Relaxed structures from a DFT study of Al-Ti divacancy in Al2Ti (Cmmm)

They can include metastable forms and reference structures, such as a clean host or a free molecule. Learned potentials proposed many of the starting structures, and made any amorphous part.

A periodic cell (Al63Ti31), relaxed in r2SCAN:
94
Lattice="-7.8275 0 7.9828 -7.8275 0 -7.9828 7.8275 -12.0748 0" pbc="T T T"
Al 0.017 -12.058 -6.003
Al -1.962 -9.993 -6.002
Al -3.918 -8.122 -5.991
Al -5.871 -6.038 -5.975
Al -1.972 -6.035 -5.989
Al -3.919 -3.943 -5.978
Al -5.86 -2.064 -5.981
Ti -3.923 -10.188 -4.035
Ti 0.003 -10.164 -4.02
Ti -1.964 -7.957 -3.973
Ti -5.862 -7.938 -3.966
Al -7.832 -6.04 -3.975
Al -3.909 -6.035 -3.975
Ti -5.88 -4.138 -3.966
Ti -1.951 -4.118 -4.013
Ti -7.818 -1.887 -4.035
Ti -3.917 -1.911 -3.965
Al -9.784 0 -3.993
Al -5.871 0 -3.993
Al -3.873 -12.052 -1.981
Al -1.963 -10.051 -1.97
Al -5.845 -10 -1.986
Al 1.946 -10.011 -2.005
Al -7.833 -8.123 -1.989
Al -3.905 -8.137 -1.983
Al 0.005 -8.132 -2.008
Al -5.871 -6.038 -1.982
Al -1.942 -6.04 -1.996
Al -3.908 -3.952 -1.989
Al 0.004 -3.953 -1.995
Al -7.836 -3.938 -1.983
Al -5.896 -2.076 -1.986
Al -1.952 -2.083 -1.984
Al -9.778 -2.024 -1.97
Al -7.868 -0.024 -1.98
Al -3.93 -0.017 -1.983
Al -5.773 -11.969 -0.002
Ti -7.827 -10.174 -0.002
Ti 0.045 -10.165 -0.002
Ti 3.891 -10.194 -0.002
Ti -1.927 -7.957 -0.002
Ti -9.789 -7.913 -0.002
Ti -5.892 -7.919 -0.002
Ti 1.95 -7.93 -0.002
Al -3.894 -6.087 -0.002
Al -7.848 -5.989 -0.002
Al 0.013 -6.038 -0.002
Al 3.901 -6.037 -0.002
Ti -5.849 -4.156 -0.002
Ti -1.952 -4.163 -0.002
Ti -9.815 -4.119 -0.002
Ti 1.964 -4.146 -0.002
Ti -11.787 -1.91 -0.001
Ti -3.914 -1.901 -0.002
Ti 0.023 -1.881 -0.002
Al -5.968 -0.106 -0.002
Ti -9.785 0 -0.001
Al -1.957 0 -0.002
Al -3.874 -12.052 1.978
Al -1.963 -10.051 1.967
Al -5.845 -10 1.983
Al 1.946 -10.011 2.001
Al -7.833 -8.123 1.986
Al -3.905 -8.137 1.98
Al 0.005 -8.132 2.005
Al -5.871 -6.038 1.979
Al -1.942 -6.04 1.993
Al -3.908 -3.952 1.986
Al 0.004 -3.953 1.992
Al -7.836 -3.938 1.98
Al -5.896 -2.076 1.983
Al -1.952 -2.083 1.981
Al -9.778 -2.024 1.967
Al -7.868 -0.024 1.977
Al -3.931 -0.017 1.98
Ti -3.923 -10.188 4.032
Ti 0.003 -10.164 4.017
Ti -1.963 -7.957 3.969
Ti -5.862 -7.938 3.963
Al -7.832 -6.04 3.972
Al -3.909 -6.035 3.972
Ti -5.88 -4.138 3.963
Ti -1.95 -4.118 4.01
Ti -7.818 -1.887 4.032
Ti -3.917 -1.911 3.962
Al -9.784 0 3.99
Al -5.871 0 3.99
Al 0.017 -12.058 6
Al -1.962 -9.993 5.999
Al -3.918 -8.122 5.988
Al -5.871 -6.038 5.972
Al -1.972 -6.035 5.986
Al -3.919 -3.943 5.975
Al -5.86 -2.064 5.978

A periodic cell (Al63Ti31), relaxed in r2SCAN:
94
Lattice="-7.8275 0 7.9828 -7.8275 0 -7.9828 7.8275 -12.0748 0" pbc="T T T"
Al -0.022 -12.065 -5.977
Al -1.964 -9.978 -5.985
Al -3.919 -8.108 -5.995
Al -5.872 -6.022 -5.992
Al -3.939 -3.935 -6.022
Al -5.9 -2.086 -5.986
Ti -3.918 -10.188 -3.993
Ti -0.001 -10.17 -3.995
Ti -5.873 -7.915 -3.993
Ti -1.957 -7.919 -4.018
Al -7.835 -6.027 -3.969
Al -3.916 -6.021 -4.021
Ti -5.886 -4.135 -3.972
Ti -1.952 -4.125 -4.027
Ti -7.854 -1.905 -3.963
Ti -3.887 -1.917 -4.049
Al -9.79 -0.004 -3.96
Al -5.875 -0.016 -3.996
Al -3.93 -12.063 -1.989
Al -5.879 -9.982 -2.002
Al -1.955 -10.004 -1.997
Al 1.958 -10.003 -2.003
Al -7.836 -8.098 -1.983
Al -3.909 -8.117 -2.012
Al 0.001 -8.128 -2.01
Al -5.86 -6.035 -1.989
Al -1.956 -6.035 -2.016
Al 1.96 -6.043 -1.988
Al -7.835 -3.982 -1.968
Al -0.006 -3.962 -2
Al -3.909 -3.947 -1.999
Al -5.884 -2.074 -1.978
Al -1.959 -2.081 -2.01
Al -7.825 -0.028 -1.965
Al -3.908 -0.016 -2.011
Al -9.789 -5.992 -1.948
Al -9.771 -2.07 -1.899
Al -5.899 -12.052 0.01
Al 5.862 -12.062 0
Ti -7.836 -10.168 -0.004
Ti -3.925 -10.167 -0.01
Ti 0.006 -10.175 -0.019
Ti 3.913 -10.176 -0.008
Ti -9.789 -7.898 0.013
Ti -5.861 -7.927 -0.006
Ti -1.955 -7.932 -0.009
Ti 1.949 -7.94 -0.002
Al -3.894 -6.053 -0.002
Al -11.721 -5.965 -0.001
Al -0.009 -6.049 -0.002
Al -7.856 -5.944 -0.004
Ti -5.815 -4.155 -0.009
Ti -1.962 -4.152 0.004
Ti 1.898 -4.146 -0.009
Ti -11.829 -1.884 -0.011
Ti -3.902 -1.89 0.007
Ti -0.021 -1.882 0.007
Al -9.76 -0.061 0.004
Al -5.909 -0.057 -0.012
Ti -9.682 -2.179 1.846
Al -9.788 -5.954 1.935
Al -5.87 -9.994 1.997
Al -1.952 -9.998 1.985
Al 1.949 -10.003 1.988
Al -7.826 -8.1 1.986
Al -3.906 -8.124 1.998
Al -0.002 -8.118 1.999
Al -5.845 -6.042 1.992
Al -1.957 -6.038 2.007
Al -0.017 -3.954 2.01
Al -3.91 -3.945 2.003
Al -5.926 -2.083 1.951
Al -1.97 -2.078 2.012
Al -11.696 -0.033 1.966
Al -7.85 -0.026 1.958
Al -3.926 -0.003 1.993
Al -7.74 -4.058 2.055
Al -9.768 -0.041 3.912
Ti -3.91 -10.198 3.982
Ti -0.006 -10.16 3.991
Ti -5.86 -7.926 3.989
Ti -1.956 -7.936 3.995
Al -7.812 -6.041 3.981
Al -3.896 -6.037 4.012
Ti -5.83 -4.154 4.016
Ti -1.956 -4.128 4.024
Ti -7.822 -1.916 3.974
Ti -3.925 -1.905 4.024
Al -5.884 0 3.972
Al -0.022 -12.067 5.972
Al -1.962 -9.985 5.981
Al -3.908 -8.114 5.994
Al -3.9 -3.962 6.033
Al -5.891 -2.077 5.988

A periodic cell (Al63Ti31), relaxed in r2SCAN:
94
Lattice="-7.8275 0 7.9828 -7.8275 0 -7.9828 7.8275 -12.0748 0" pbc="T T T"
Al -3.924 -6.015 -7.979
Al 0.006 -12.069 -5.996
Al -1.957 -9.994 -5.989
Al -3.923 -8.122 -5.998
Al -1.957 -6.05 -5.989
Al -3.922 -3.972 -5.986
Al -5.834 -2.068 -6.021
Al -1.965 -12.068 -3.982
Al 1.957 -12.06 -4.007
Ti -3.916 -10.164 -4
Ti -0.004 -10.187 -3.991
Ti -5.882 -7.939 -4.004
Ti -1.964 -7.923 -4.006
Al -3.941 -6.044 -4.014
Ti -1.982 -4.157 -4.023
Ti -5.889 -4.142 -4.003
Ti -7.829 -1.884 -3.99
Ti -3.953 -1.898 -3.978
Al -1.929 -2.067 -2.063
Al -0.014 -12.065 -1.988
Al 3.928 -12.065 -2.009
Al -5.87 -10.015 -1.998
Al -1.969 -10.002 -1.997
Al 1.957 -9.985 -1.998
Al -7.82 -8.126 -1.989
Al -3.921 -8.126 -2.007
Al -0.007 -8.115 -2.011
Al -9.77 -6.032 -1.977
Al -5.87 -6.042 -1.998
Al -1.971 -6.032 -2.019
Al -7.819 -3.952 -1.997
Al -3.922 -3.952 -1.999
Al -0.001 -3.953 -2.008
Al -5.87 -2.066 -1.998
Al -11.742 -0.025 -1.977
Al -9.812 -2.067 -1.933
Al 1.956 -12.06 0.011
Al 5.879 -12.068 -0.014
Ti -7.825 -10.165 0.004
Ti -3.919 -10.185 -0.011
Ti 3.918 -10.187 -0.005
Ti 0 -10.149 -0.015
Ti -9.777 -7.923 0.01
Ti -5.859 -7.939 0.008
Ti -1.962 -7.928 -0.015
Ti 1.945 -7.925 -0.01
Al -7.8 -6.044 0.018
Al -3.909 -6.032 -0.005
Al -0.02 -6.036 -0.018
Ti -9.759 -4.157 0.027
Ti -5.852 -4.142 0.007
Ti -1.952 -4.126 -0.035
Ti 1.923 -4.137 -0.028
Ti -7.788 -1.898 -0.017
Ti -3.912 -1.884 -0.006
Ti -0.012 -1.885 0.004
Al -13.655 -0.059 -0.01
Al -9.817 -0.061 0.031
Al 3.908 -12.069 2
Al -5.856 -10.005 1.994
Al -1.957 -10.003 1.993
Al 1.942 -10.005 1.992
Al -7.818 -8.122 2.002
Al -3.904 -8.116 2
Al -0.009 -8.116 1.987
Al -5.853 -6.032 2.007
Al -1.957 -6.023 1.993
Al 1.939 -6.032 1.98
Al -7.819 -3.972 1.99
Al -3.906 -3.937 2
Al -0.008 -3.937 1.986
Ti -9.784 -2.093 1.993
Al -5.907 -2.068 2.025
Al -1.957 -2.071 1.993
Al -11.715 -0.034 1.979
Al -7.854 -0.034 2.008
Ti 0.006 -10.185 3.997
Ti -3.914 -10.15 4.002
Ti -5.858 -7.925 3.996
Ti -1.952 -7.928 4.002
Al -7.817 -6.015 3.983
Al -3.893 -6.036 4.005
Al -0.005 -6.032 3.992
Ti -5.837 -4.137 4.014
Ti -1.961 -4.126 4.021
Ti -3.902 -1.885 3.983
Al -9.751 -0.061 3.956
Al -5.913 -0.059 3.996
Al -1.945 -10.002 5.984
Al -3.906 -8.115 5.997
Al -5.871 -6.035 5.985
Al -3.912 -3.953 5.995
Al -5.87 -2.056 5.985
Al -7.826 -0.025 5.963

A periodic cell (Al63Ti31), relaxed in r2SCAN:
94
Lattice="-7.8275 0 7.9828 -7.8275 0 -7.9828 7.8275 -12.0748 0" pbc="T T T"
Al -3.913 -6.031 -7.965
Al -1.965 -9.998 -5.984
Al -3.913 -8.122 -5.981
Al -5.873 -6.04 -5.975
Al -1.954 -6.04 -5.975
Al -3.913 -3.911 -5.964
Al -5.847 -2.04 -5.981
Al -7.824 0 -5.989
Al -1.968 -12.065 -3.978
Ti -3.913 -10.184 -3.987
Ti -0.012 -10.175 -3.989
Ti -5.866 -7.939 -3.972
Ti -1.961 -7.939 -3.972
Al -3.913 -6.012 -3.982
Ti -5.899 -4.153 -3.993
Ti -1.928 -4.153 -3.993
Ti -7.872 -1.892 -3.985
Al -5.84 -0.063 -4.023
Al -3.913 -0.061 -2.06
Al -5.868 -10 -1.97
Al -1.959 -10 -1.97
Al 1.96 -10.007 -2.012
Al -7.836 -8.124 -1.993
Al -3.913 -8.129 -1.974
Al 0.009 -8.124 -1.993
Al -5.89 -6.037 -1.998
Al -1.937 -6.037 -1.998
Al -7.836 -3.95 -2.003
Al 0.009 -3.95 -2.003
Al -3.913 -3.945 -2.022
Al -9.787 -2.067 -1.984
Al -5.867 -2.074 -2.026
Al -1.96 -2.074 -2.027
Al -7.827 0 -1.998
Al -3.913 -12.012 -1.935
Al -5.841 -12.011 0.025
Al -1.986 -12.011 0.026
Ti -7.872 -10.183 -0.011
Ti 0.045 -10.183 -0.011
Ti 3.914 -10.181 -0.009
Ti -9.787 -7.932 0.002
Ti -5.899 -7.922 -0.003
Ti -1.928 -7.922 -0.003
Ti 1.96 -7.932 0.002
Al -3.913 -6.063 -0.014
Al -7.843 -6.024 -0.001
Al 0.016 -6.024 -0.001
Ti -9.788 -4.139 0.021
Ti -5.866 -4.136 -0.025
Ti -1.961 -4.136 -0.025
Ti 1.961 -4.139 0.021
Ti -11.741 -1.907 -0.007
Ti -7.815 -1.9 -0.007
Ti -3.913 -1.891 -0.01
Ti -0.012 -1.9 -0.007
Al -5.859 -0.009 -0.019
Al -1.968 -0.009 -0.018
Ti -3.914 -12.073 1.992
Al -5.848 -10.033 1.985
Al -1.978 -10.034 1.985
Al 1.966 -9.998 1.999
Al -3.913 -8.164 1.968
Al -7.825 -8.14 1.989
Al -0.002 -8.14 1.988
Al -5.873 -6.034 1.979
Al -1.954 -6.034 1.979
Al -3.913 -3.953 1.985
Al -7.83 -3.934 1.998
Al 0.003 -3.934 1.998
Al -5.861 -2.076 1.987
Al -1.965 -2.076 1.987
Al -9.807 -2.04 2.002
Al -7.83 0 1.993
Al -3.913 0 1.993
Al 1.969 -12.065 4.005
Ti -3.913 -10.166 3.994
Ti 0.012 -10.175 3.994
Ti -5.867 -7.935 3.966
Ti -1.96 -7.935 3.966
Al -7.811 -6.051 3.987
Al -0.016 -6.051 3.987
Al -3.913 -6.043 3.969
Ti -5.867 -4.142 3.985
Ti -1.959 -4.142 3.985
Ti -7.783 -1.892 3.997
Ti -3.913 -1.894 3.995
Al -9.815 -0.063 3.96
Al -1.959 -10.007 5.971
Al -3.913 -8.118 5.987
Al -5.865 -6.037 5.985
Al -1.962 -6.037 5.985
Al -3.913 -3.956 5.982
Al -5.867 -2.068 5.998
Al -7.827 0 5.984

A periodic cell (Al95Ti47), relaxed in r2SCAN:
142
Lattice="-7.8275 0 11.9742 -7.8275 0 -11.9742 7.8275 -12.0748 0" pbc="T T T"
Al -3.912 -6.039 -11.965
Al -1.954 -9.995 -9.972
Al -5.876 -2.08 -9.978
Al -7.824 -0.003 -9.979
Al -1.961 -12.069 -7.962
Ti 0.002 -10.183 -7.983
Ti -1.958 -7.941 -7.958
Al -3.913 -6.044 -7.966
Ti -5.874 -4.147 -7.981
Ti -7.845 -1.88 -7.967
Al -5.881 -0.002 -7.967
Al 1.958 -9.998 -5.992
Al -3.908 -8.127 -5.963
Al 0.009 -8.122 -5.991
Al -5.88 -6.038 -5.981
Al -1.946 -6.032 -5.981
Al -7.834 -3.951 -5.989
Al -3.915 -3.952 -5.988
Al -9.799 -2.06 -5.953
Al -5.878 -2.078 -5.986
Al -3.915 -0.003 -5.988
Al -0.073 -12.062 -5.937
Al -3.857 -12.029 -5.897
Al -1.966 -9.993 -5.912
Ti 0.042 -10.151 -3.991
Ti 3.905 -10.19 -3.992
Ti -5.897 -7.928 -3.993
Ti -1.922 -7.919 -3.992
Ti 1.959 -7.918 -3.991
Al -3.913 -6.067 -3.992
Al -7.848 -6.027 -3.992
Al 0.019 -6.02 -3.992
Ti -5.871 -4.156 -3.992
Ti -9.791 -4.123 -3.992
Ti -1.96 -4.146 -3.992
Ti -7.817 -1.91 -3.992
Ti -3.923 -1.89 -3.992
Al -5.89 -0.003 -3.992
Al -3.857 -12.028 -2.085
Al -1.966 -9.993 -2.071
Al -0.072 -12.062 -2.046
Al -5.853 -10.004 -2.017
Al 1.958 -9.998 -1.991
Al -7.834 -8.132 -2.001
Al -3.908 -8.127 -2.021
Al 0.009 -8.122 -1.992
Al 3.913 -8.123 -1.992
Al -9.787 -6.037 -1.994
Al -5.88 -6.038 -2.003
Al -1.946 -6.032 -2.003
Al 1.96 -6.034 -1.988
Al -11.744 -3.955 -1.984
Al -7.834 -3.951 -1.994
Al -3.916 -3.952 -1.996
Al 0.003 -3.948 -1.993
Al -9.799 -2.059 -2.03
Al -5.878 -2.078 -1.998
Al -1.956 -2.081 -1.998
Al -3.915 -0.002 -1.996
Al -5.852 -12.066 -0.035
Al -1.961 -12.069 -0.021
Ti -7.836 -10.185 0.005
Ti -3.897 -10.188 -0.013
Ti 0.002 -10.184 0
Ti 3.912 -10.188 0.007
Ti -9.785 -7.931 0.002
Ti -5.863 -7.946 -0.029
Ti -1.959 -7.941 -0.026
Ti 1.961 -7.928 0.007
Al -7.828 -6.043 -0.003
Al -3.913 -6.044 -0.018
Al 0.001 -6.041 0.002
Ti -9.786 -4.142 0.002
Ti -5.874 -4.147 -0.003
Ti -1.955 -4.145 -0.003
Ti 1.957 -4.149 0.012
Ti -11.737 -1.9 -0.005
Ti -7.844 -1.88 -0.016
Ti -3.919 -1.892 0
Ti 0.012 -1.881 -0.014
Al -5.88 -0.002 -0.016
Al -1.959 -0.004 0
Al -5.869 -9.997 1.987
Al -1.955 -9.995 1.988
Al 1.958 -9.997 2.004
Al -7.826 -8.125 1.994
Al -3.912 -8.126 1.987
Al 0.001 -8.125 1.996
Al 3.916 -8.126 2.004
Al -9.785 -6.043 2.003
Al -5.867 -6.044 1.985
Al -1.959 -6.043 1.988
Al 1.96 -6.044 2.006
Al -11.74 -3.954 2.004
Al -3.913 -3.954 1.987
Al -7.828 -3.95 1.994
Al -0.001 -3.95 1.997
Al -9.781 -2.079 1.997
Al -5.876 -2.079 1.995
Al -1.954 -2.079 1.994
Al -11.743 -0.004 1.989
Al -7.824 -0.003 1.995
Al -3.916 -0.004 2.002
Al 1.976 -12.066 4.026
Ti -3.915 -10.188 3.985
Ti -0.009 -10.185 3.985
Ti 3.931 -10.188 4.003
Ti -5.866 -7.928 3.984
Ti -1.959 -7.931 3.989
Ti 1.965 -7.946 4.019
Al -7.826 -6.041 3.989
Al -3.912 -6.039 3.982
Al -0.001 -6.043 3.994
Ti -9.781 -4.145 3.994
Ti -5.87 -4.148 3.979
Ti -1.959 -4.142 3.989
Ti -11.746 -1.892 3.991
Ti -7.815 -1.881 4.005
Ti -3.91 -1.9 3.995
Al -9.786 -0.003 3.991
Al 0.01 -12.063 5.994
Al -1.962 -9.995 5.984
Al 1.975 -10.004 6.007
Al -3.914 -8.123 5.984
Al -0.007 -8.132 5.991
Al -5.868 -6.034 5.979
Al -1.96 -6.038 5.985
Al -3.917 -3.955 5.975
Al -7.824 -3.948 5.984
Al -9.784 -2.081 5.989
Al -5.866 -2.069 5.986
Al 2.037 -11.992 7.983
Ti -0.011 -10.183 7.982
Ti -1.964 -7.929 7.983
Al -3.913 -6.032 7.983
Ti -5.867 -4.136 7.983
Ti -7.814 -1.884 7.982
Ti -3.958 -1.946 7.983
Al -9.783 -0.002 7.983
Al 0.01 -12.063 9.971
Al -1.962 -9.995 9.981
Al -5.866 -2.069 9.979

A periodic cell (Al95Ti47), relaxed in r2SCAN:
142
Lattice="-7.8275 0 11.9742 -7.8275 0 -11.9742 7.8275 -12.0748 0" pbc="T T T"
Al -1.953 -9.997 -9.977
Al -5.87 -2.083 -9.985
Al -7.809 -0.005 -9.991
Al -1.961 -12.071 -7.973
Ti 0.009 -10.188 -7.994
Ti -1.961 -7.946 -7.958
Al -3.913 -6.048 -7.967
Ti -5.873 -4.148 -7.981
Ti -7.835 -1.882 -7.975
Al -5.87 -0.002 -7.983
Al -0.03 -12.065 -5.971
Al -1.969 -10.006 -5.97
Al 1.956 -9.999 -5.988
Al -3.914 -8.134 -5.97
Al 0.002 -8.134 -5.98
Al -5.879 -6.037 -5.979
Al -1.948 -6.037 -5.979
Al -7.829 -3.951 -5.988
Al -3.913 -3.951 -5.987
Al -9.79 -2.077 -5.986
Al -5.875 -2.079 -5.985
Al -3.913 -0.003 -5.99
Al -3.913 -12.025 -5.927
Ti -0.004 -10.187 -3.979
Ti 3.914 -10.19 -3.992
Ti -5.89 -7.93 -3.994
Ti -1.937 -7.93 -3.994
Ti 1.96 -7.932 -3.99
Al -3.914 -6.068 -3.99
Al -7.843 -6.031 -3.991
Al 0.016 -6.03 -3.991
Ti -5.87 -4.15 -3.989
Ti -1.957 -4.15 -3.989
Ti -9.797 -4.141 -4.003
Ti -11.741 -1.938 -4.009
Ti -7.846 -1.886 -3.987
Ti -3.914 -1.892 -3.991
Al -5.877 -0.002 -3.991
Al -2.061 -11.993 -3.944
Al -0.011 -12.066 -2.001
Al -5.841 -9.995 -2.001
Al -1.986 -9.996 -2.002
Al 1.959 -9.999 -1.992
Al -7.825 -8.136 -1.996
Al -3.914 -8.13 -2.006
Al -0.002 -8.136 -1.996
Al 3.914 -8.129 -1.995
Al -9.79 -6.039 -1.995
Al -5.881 -6.034 -2.003
Al -1.946 -6.034 -2.003
Al 1.964 -6.039 -1.995
Al -3.913 -3.95 -1.998
Al -11.741 -3.934 -1.997
Al -7.848 -3.94 -2
Al 0.021 -3.94 -1.999
Al -5.875 -2.08 -1.998
Al -1.951 -2.08 -1.998
Al -9.829 -2.045 -2.012
Al -3.913 -0.005 -1.994
Al -5.818 -12.053 -0.074
Al -2.009 -12.053 -0.073
Ti -7.829 -10.183 0.004
Ti 0.002 -10.183 0.004
Ti 3.914 -10.19 0.009
Ti -3.914 -10.111 0.042
Ti -9.786 -7.933 -0.001
Ti -5.862 -7.929 -0.012
Ti -1.965 -7.93 -0.012
Ti 1.959 -7.934 0
Al -7.83 -6.04 -0.003
Al -3.914 -6.033 -0.013
Al 0.004 -6.04 -0.003
Al 3.914 -6.046 0.005
Ti -9.795 -4.148 0.007
Ti -5.878 -4.143 -0.007
Ti -1.949 -4.143 -0.007
Ti 1.968 -4.148 0.008
Ti -11.741 -1.931 -0.007
Ti -7.857 -1.88 -0.023
Ti -3.913 -1.896 0.001
Ti 0.03 -1.88 -0.023
Al -5.874 -0.007 -0.001
Al -1.953 -0.006 -0.001
Al -5.875 -9.988 1.993
Al -1.952 -9.988 1.993
Al 1.954 -9.997 1.997
Al -7.831 -8.122 1.997
Al -3.913 -8.105 2.011
Al 0.004 -8.122 1.997
Al 3.914 -8.128 2.002
Al -9.787 -6.047 2.004
Al -5.872 -6.036 1.992
Al -1.955 -6.036 1.992
Al 1.96 -6.047 2.004
Al -11.741 -3.965 2.01
Al -7.831 -3.95 1.995
Al -3.913 -3.952 1.989
Al 0.004 -3.95 1.995
Al -9.784 -2.083 1.99
Al -5.878 -2.082 1.991
Al -1.949 -2.082 1.991
Al -11.741 0 1.959
Al -7.845 -0.005 1.983
Al -3.913 -0.01 1.999
Al 1.961 -12.071 4.001
Ti -3.913 -10.19 3.971
Ti -0.008 -10.188 3.979
Ti 3.914 -10.189 3.985
Ti -5.875 -7.927 3.994
Ti -1.952 -7.927 3.994
Ti 1.962 -7.946 4.016
Al -7.83 -6.043 3.994
Al -3.913 -6.039 3.987
Al 0.003 -6.043 3.994
Ti -9.782 -4.148 3.994
Ti -5.873 -4.148 3.984
Ti -1.954 -4.148 3.984
Ti -11.741 -1.886 3.978
Ti -7.819 -1.882 4
Ti -3.914 -1.897 4
Al -9.784 -0.003 3.991
Al 0.03 -12.065 6.003
Al -1.955 -9.999 5.986
Al 1.969 -10.006 6.004
Al -3.913 -8.129 5.985
Al -0.002 -8.134 5.994
Al -5.871 -6.042 5.983
Al -1.956 -6.042 5.983
Al -7.825 -3.951 5.986
Al -3.913 -3.962 5.966
Al -9.78 -2.079 5.99
Al -5.865 -2.077 5.988
Al 2.062 -11.992 8.03
Ti 0.005 -10.187 7.995
Ti -1.959 -7.933 7.984
Al -3.913 -6.043 7.981
Ti -5.858 -4.141 7.971
Ti -7.808 -1.885 7.987
Al -9.777 -0.002 7.983
Al 0.012 -12.066 9.973
Al -1.958 -9.999 9.982
Al -5.825 -2.045 9.963

A periodic cell (Al95Ti47), relaxed in r2SCAN:
142
Lattice="-7.8275 0 11.9742 -7.8275 0 -11.9742 7.8275 -12.0748 0" pbc="T T T"
Al -1.955 -10.001 -9.969
Al -5.871 -2.086 -9.984
Al -7.811 -0.006 -9.982
Ti 0.004 -10.191 -7.977
Ti -1.955 -7.935 -7.982
Al -3.914 -6.044 -7.981
Ti -5.862 -4.148 -7.995
Ti -7.831 -1.902 -7.961
Al -9.786 -0.009 -7.964
Al -5.871 -0.005 -7.981
Al -1.96 -9.995 -5.979
Al 1.962 -9.993 -5.984
Al -3.917 -8.112 -5.994
Al 0.002 -8.125 -5.985
Al -5.88 -6.021 -5.982
Al -1.957 -6.036 -5.991
Al -7.838 -3.963 -5.975
Al -3.91 -3.95 -5.994
Al -9.785 -2.098 -5.967
Al -5.868 -2.089 -5.983
Al -7.838 -0.003 -5.969
Al -11.755 -0.006 -5.94
Al 1.968 -12.067 -3.992
Ti -0.017 -10.192 -3.984
Ti 3.919 -10.171 -3.991
Ti -3.914 -10.143 -3.984
Ti -5.868 -7.919 -3.997
Ti -1.966 -7.929 -3.998
Ti 1.96 -7.929 -3.99
Al -3.914 -6.03 -3.991
Al -0.001 -6.041 -3.993
Al -7.88 -5.947 -3.988
Ti -5.853 -4.137 -3.99
Ti -1.955 -4.144 -3.991
Ti -7.819 -1.893 -3.984
Ti -3.91 -1.887 -3.992
Al -9.831 -0.038 -3.939
Al 3.915 -12.072 -1.995
Al -5.844 -10.004 -1.995
Al -1.991 -10.015 -1.998
Al 1.962 -9.993 -1.999
Al -7.825 -8.117 -1.999
Al -3.916 -8.133 -1.997
Al -0.011 -8.133 -1.998
Al 3.925 -8.111 -2.001
Al -9.783 -5.995 -2.014
Al -5.878 -6.021 -2.002
Al -1.959 -6.035 -1.995
Al 1.967 -6.033 -2.003
Al -11.737 -3.958 -2
Al -7.854 -3.956 -2.009
Al -3.91 -3.949 -1.99
Al 0.006 -3.945 -1.991
Al -9.818 -2.077 -2.01
Al -5.867 -2.089 -2
Al -1.956 -2.079 -1.994
Al -7.814 -0.003 -2.004
Al -13.655 -0.004 -0.065
Al -9.828 -0.009 -0.076
Ti -7.817 -10.187 -0.002
Ti -0.008 -10.189 -0.014
Ti 3.915 -10.189 0.005
Ti -3.917 -10.136 -0.007
Ti -9.782 -7.946 0.009
Ti -5.875 -7.917 -0.005
Ti -1.965 -7.928 0.008
Ti 1.967 -7.929 -0.016
Al -7.834 -6.032 -0.008
Al -3.914 -6.033 -0.002
Al 0 -6.043 -0.002
Ti -9.794 -4.152 0.026
Ti 1.954 -4.152 0.017
Ti -5.863 -4.14 0.009
Ti -1.954 -4.143 0.007
Ti -11.738 -1.958 -0.017
Ti -7.845 -1.904 -0.031
Ti -3.913 -1.888 0.001
Ti 0.013 -1.889 -0.01
Al -5.874 -0.005 -0.003
Al -1.953 -0.001 0.007
Al -11.739 -0.005 1.949
Al -5.87 -9.991 1.99
Al -1.957 -9.994 1.981
Al 1.954 -9.997 1.995
Al -7.824 -8.126 2.001
Al -3.918 -8.113 2.001
Al 0.005 -8.127 1.991
Al 3.909 -8.132 2.002
Al -9.784 -6.052 1.999
Al 1.956 -6.051 1.997
Al -5.872 -6.039 1.998
Al -1.956 -6.039 1.996
Al -11.744 -3.966 2.004
Al -7.825 -3.953 1.994
Al 0.002 -3.952 1.997
Al -3.917 -3.947 1.999
Al -9.785 -2.087 1.987
Al -5.874 -2.079 1.995
Al -1.954 -2.079 1.998
Al -7.849 -0.006 1.976
Al -3.912 -0.006 2.006
Ti -3.912 -10.193 3.972
Ti -0.002 -10.19 3.985
Ti 3.908 -10.194 4.012
Ti -5.86 -7.923 4.004
Ti -1.954 -7.94 3.98
Ti 1.941 -7.924 4.006
Al -7.828 -6.044 3.993
Al -3.907 -6.032 4
Al -0.006 -6.032 3.999
Ti -9.783 -4.15 3.981
Ti -5.884 -4.147 3.982
Ti -1.953 -4.145 3.97
Ti -11.741 -1.884 3.975
Ti -7.829 -1.886 3.991
Ti -3.912 -1.901 4.027
Al -9.784 -0.001 3.984
Al -5.873 -0.004 3.996
Al -3.913 -12.071 5.983
Al 0.016 -12.07 5.998
Al -1.954 -9.986 5.983
Al 1.95 -9.988 5.997
Al -3.902 -8.11 5.991
Al -0.011 -8.107 5.992
Al -5.864 -6.034 5.991
Al -1.954 -5.996 6.004
Al -7.836 -3.955 5.979
Al -3.901 -3.977 5.986
Al -9.784 -2.078 5.985
Al -5.881 -2.091 5.993
Al -1.954 -12.067 7.981
Al 1.988 -12.072 8.049
Ti 0.009 -10.173 7.992
Ti -1.954 -7.904 7.986
Al -3.855 -5.945 7.984
Ti -5.885 -4.147 7.971
Ti -3.947 -1.963 7.96
Ti -7.822 -1.888 7.99
Al -0.01 -12.071 9.979
Al -1.955 -9.985 9.983
Al -5.843 -2.076 9.968
Al -3.908 -6.043 11.965
